Relaxed surfaces of Ti2CrAl5 (P4/mmm)

Miller indices refer to the conventional cell with roughly a = 3.9 Å, c = 7.8 Å. A slab's termination, or an adsorbate's site, needn't be the most stable one. Unless it was free, the lattice is the bulk crystal's, which may come from another functional.

A (112) slab (50 Al, 10 Cr and 20 Ti atoms), relaxed in r2SCAN:
80
Lattice="5.5296 0 0 0 19.4933 0 0 0 23.8596" pbc="T T F"
Al 1.371 4.033 7.231
Al 4.158 4.033 7.231
Al 2.765 6.465 7.239
Al 1.371 13.78 7.231
Al 4.158 13.78 7.231
Al 2.765 16.212 7.239
Al 1.378 8.893 7.254
Al 4.152 8.893 7.254
Al 1.378 18.639 7.254
Al 4.152 18.639 7.254
Cr 0 1.555 7.365
Cr 0 11.302 7.365
Ti 2.765 1.608 7.454
Ti 0 6.448 7.536
Ti 2.765 11.354 7.454
Ti 0 16.195 7.536
Ti 0 0.012 9.638
Cr 2.765 0.032 9.589
Al 1.393 2.453 9.614
Al 4.137 2.453 9.614
Ti 0 9.759 9.638
Cr 2.765 9.779 9.589
Al 1.393 12.199 9.614
Al 4.137 12.199 9.614
Al 0 4.86 9.657
Ti 2.765 4.912 9.713
Al 1.402 7.37 9.657
Al 4.128 7.37 9.657
Al 0 14.606 9.657
Ti 2.765 14.659 9.713
Al 1.402 17.117 9.657
Al 4.128 17.117 9.657
Al 1.382 0.836 11.88
Al 4.148 0.836 11.88
Ti 0 3.305 11.93
Al 2.765 3.305 11.93
Cr 0 8.178 11.93
Ti 2.765 8.178 11.93
Al 1.382 10.583 11.88
Al 4.148 10.583 11.88
Ti 0 13.051 11.93
Al 2.765 13.051 11.93
Cr 0 17.925 11.93
Ti 2.765 17.925 11.93
Al 1.382 5.773 11.98
Al 4.148 5.773 11.98
Al 1.382 15.52 11.98
Al 4.148 15.52 11.98
Ti 2.765 1.698 14.147
Ti 2.765 11.444 14.147
Al 0 1.75 14.203
Al 1.393 4.157 14.246
Al 4.137 4.157 14.246
Ti 0 6.597 14.222
Al 1.402 8.986 14.203
Al 4.128 8.986 14.203
Al 0 11.496 14.203
Al 1.393 13.904 14.246
Al 4.137 13.904 14.246
Ti 0 16.344 14.222
Al 1.402 18.733 14.203
Al 4.128 18.733 14.203
Cr 2.765 6.577 14.271
Cr 2.765 16.324 14.271
Ti 0 0.162 16.324
Ti 0 9.908 16.324
Ti 2.765 5.002 16.405
Ti 2.765 14.749 16.405
Cr 0 5.054 16.495
Cr 0 14.801 16.495
Al 2.765 0.144 16.621
Al 1.371 2.576 16.629
Al 4.158 2.576 16.629
Al 1.378 7.464 16.606
Al 4.152 7.464 16.606
Al 2.765 9.891 16.621
Al 1.371 12.323 16.629
Al 4.158 12.323 16.629
Al 1.378 17.21 16.606
Al 4.152 17.21 16.606

A (001) slab (10 Al, 2 Cr and 4 Ti atoms, net moment 0.9 μB), relaxed in r2SCAN with the first 8 atoms held:
16
Lattice="3.91 0 0 0 3.91 0 0 0 28.6996" pbc="T T F"
Al 1.955 0 11.271
Al 0 1.955 11.271
Ti 0 0 13.323
Al 1.955 1.955 13.323
Al 1.955 0 15.376
Al 0 1.955 15.376
Ti 0 0 17.337
Cr 1.955 1.955 17.337
Al 1.955 0 7.402
Al 0 1.955 7.402
Ti 0 0 9.339
Cr 1.955 1.955 9.286
Al 1.955 0 19.283
Al 0 1.955 19.283
Ti 0 0 21.216
Al 1.955 1.955 21.339

A (100) slab (30 Al, 6 Cr and 12 Ti atoms), relaxed in r2SCAN with the first 16 atoms held:
48
Lattice="3.91 0 0 0 16.0525 0 0 0 24.4751" pbc="T T F"
Cr 1.955 0 11.26
Al 0 1.96 11.26
Al 1.955 4.013 11.26
Al 0 6.066 11.26
Cr 1.955 8.026 11.26
Al 0 9.987 11.26
Al 1.955 12.039 11.26
Al 0 14.092 11.26
Ti 0 0 13.215
Al 1.955 1.96 13.215
Ti 0 4.013 13.215
Al 1.955 6.066 13.215
Ti 0 8.026 13.215
Al 1.955 9.987 13.215
Ti 0 12.039 13.215
Al 1.955 14.092 13.215
Cr 1.955 0 7.23
Cr 1.955 8.026 7.23
Al 0 2.059 7.296
Al 1.955 4.013 7.331
Al 0 5.968 7.296
Al 0 10.085 7.296
Al 1.955 12.039 7.331
Al 0 13.994 7.296
Ti 0 0 9.228
Ti 0 8.026 9.228
Al 1.955 1.992 9.261
Al 1.955 6.034 9.261
Al 1.955 10.018 9.261
Al 1.955 14.061 9.261
Ti 0 4.013 9.357
Ti 0 12.039 9.357
Cr 1.955 0 15.247
Al 0 1.974 15.199
Al 1.955 4.013 15.159
Al 0 6.052 15.199
Cr 1.955 8.026 15.247
Al 0 10 15.199
Al 1.955 12.039 15.159
Al 0 14.078 15.199
Ti 0 4.013 17.034
Ti 0 12.039 17.034
Ti 0 0 17.066
Ti 0 8.026 17.066
Al 1.955 2.049 17.163
Al 1.955 5.977 17.163
Al 1.955 10.075 17.163
Al 1.955 14.003 17.163

A (113) slab (60 Al, 12 Cr and 24 Ti atoms, net moment 2.5 μB), relaxed in r2SCAN with the first 40 atoms held:
96
Lattice="5.5296 0 0 0 23.084 0 0 0 27.6445" pbc="T T F"
Al 1.382 7.199 11.709
Al 4.147 7.199 11.709
Al 1.382 18.741 11.709
Al 4.147 18.741 11.709
Ti 0 9.555 12.157
Cr 2.765 9.555 12.157
Cr 0 21.097 12.157
Ti 2.765 21.097 12.157
Al 1.382 0.37 12.604
Al 4.147 0.37 12.604
Al 1.382 11.912 12.604
Al 4.147 11.912 12.604
Ti 0 2.791 13.118
Al 2.765 2.791 13.118
Al 0 14.333 13.118
Ti 2.765 14.333 13.118
Al 1.382 5.212 13.632
Al 4.147 5.212 13.632
Al 1.382 16.754 13.632
Al 4.147 16.754 13.632
Cr 0 7.568 14.079
Ti 2.765 7.568 14.079
Ti 0 19.11 14.079
Cr 2.765 19.11 14.079
Al 1.382 9.925 14.527
Al 4.147 9.925 14.527
Al 1.382 21.467 14.527
Al 4.147 21.467 14.527
Al 0 0.804 15.041
Ti 2.765 0.804 15.041
Ti 0 12.346 15.041
Al 2.765 12.346 15.041
Al 1.382 3.225 15.554
Al 4.147 3.225 15.554
Al 1.382 14.767 15.554
Al 4.147 14.767 15.554
Ti 0 5.581 16.002
Cr 2.765 5.581 16.002
Cr 0 17.123 16.002
Ti 2.765 17.123 16.002
Al 2.765 20.489 7.366
Ti 0 20.37 7.538
Al 1.366 22.802 7.727
Al 4.163 22.802 7.727
Cr 0 2.011 8.318
Ti 2.765 2.064 8.424
Al 1.371 4.453 8.654
Al 4.159 4.453 8.654
Al 2.765 6.819 9.15
Al 0 18.315 9.312
Ti 2.765 18.459 9.343
Ti 0 6.742 9.443
Al 1.381 9.179 9.647
Al 4.149 9.179 9.647
Al 1.386 20.796 9.793
Al 4.144 20.796 9.793
Ti 0 0.055 10.245
Cr 2.765 0.056 10.181
Cr 0 11.5 10.225
Ti 2.765 11.525 10.341
Al 1.36 13.925 10.57
Al 4.17 13.925 10.57
Al 1.391 2.426 10.696
Al 4.138 2.426 10.696
Al 2.765 16.279 11.063
Al 0 4.76 11.195
Ti 2.765 4.801 11.258
Ti 0 16.328 11.259
Al 1.363 19.453 16.469
Al 4.167 19.453 16.469
Al 1.396 7.961 16.564
Al 4.134 7.961 16.564
Ti 2.765 10.383 16.805
Ti 0 21.854 16.902
Al 2.765 21.885 16.958
Al 0 10.309 17.1
Al 1.368 1.132 17.458
Al 4.162 1.132 17.458
Al 1.398 12.707 17.582
Al 4.131 12.707 17.582
Ti 0 15.121 17.818
Cr 0 3.493 17.947
Ti 2.765 3.454 17.893
Cr 2.765 15.147 17.94
Al 1.383 5.751 18.323
Al 4.147 5.751 18.323
Al 1.381 17.466 18.516
Al 4.149 17.466 18.516
Ti 2.765 19.903 18.72
Al 0 19.825 19.022
Al 1.397 22.178 19.504
Al 4.133 22.178 19.504
Ti 0 1.469 19.752
Cr 2.765 1.512 19.846
Al 1.367 3.777 20.312
Al 4.162 3.777 20.312
